Relaxed crystal structures

Hg2SeS (Cmmm), relaxed in r2SCAN:
{"group": "Cmmm", "cell": {"a": 10.632, "b": 10.271, "c": 4.295}, "sites": [["Hg", "4g", 0.1784, 0, 0], ["Hg", "4j", 0, 0.3088, 0.5], ["S", "4i", 0, 0.1776, 0], ["Se", "4h", 0.3206, 0, 0.5]]}

Hg2SeS (Pna21), relaxed in r2SCAN:
{"group": "Pna2_1", "cell": {"a": 7.425, "b": 8.57, "c": 7.006}, "sites": [["Hg", "4a", 0.0762, 0.1198, 0], ["Hg", "4a", 0.0922, 0.6312, 0.0151], ["Se", "4a", 0.0856, 0.6236, 0.6321], ["S", "4a", 0.0798, 0.1258, 0.6318]]}

Hg2SeS (P3m1), relaxed in r2SCAN:
{"group": "P3m1", "cell": {"a": 4.284, "c": 7.017}, "sites": [["Hg", "1b", "1/3", "2/3", 0], ["Se", "1b", "1/3", "2/3", 0.3828], ["Hg", "1c", "2/3", "1/3", 0.5211], ["S", "1c", "2/3", "1/3", 0.8877]]}

Tl2TeS (Fmmm), relaxed in r2SCAN:
{"group": "Fmmm", "cell": {"a": 11.688, "b": 11.856, "c": 7.213}, "sites": [["Tl", "8i", 0, 0, 0.2629], ["Tl", "8f", 0.25, 0.25, 0.25], ["Te", "8g", 0.186, 0, 0], ["S", "8h", 0, 0.3349, 0]]}

Hg2TeS (I-42d), relaxed in r2SCAN:
{"group": "I-42d", "cell": {"a": 6.265, "c": 12.466}, "sites": [["Hg", "8d", 0.2162, 0.25, 0.125], ["S", "4a", 0, 0, 0], ["Te", "4b", 0, 0, 0.5]]}

Pd2TeS (P-4m2), relaxed in r2SCAN:
{"group": "P-4m2", "cell": {"a": 3.778, "c": 6.464}, "sites": [["Pd", "2g", 0, 0.5, 0.2265], ["S", "1a", 0, 0, 0], ["Te", "1d", 0, 0, 0.5]]}
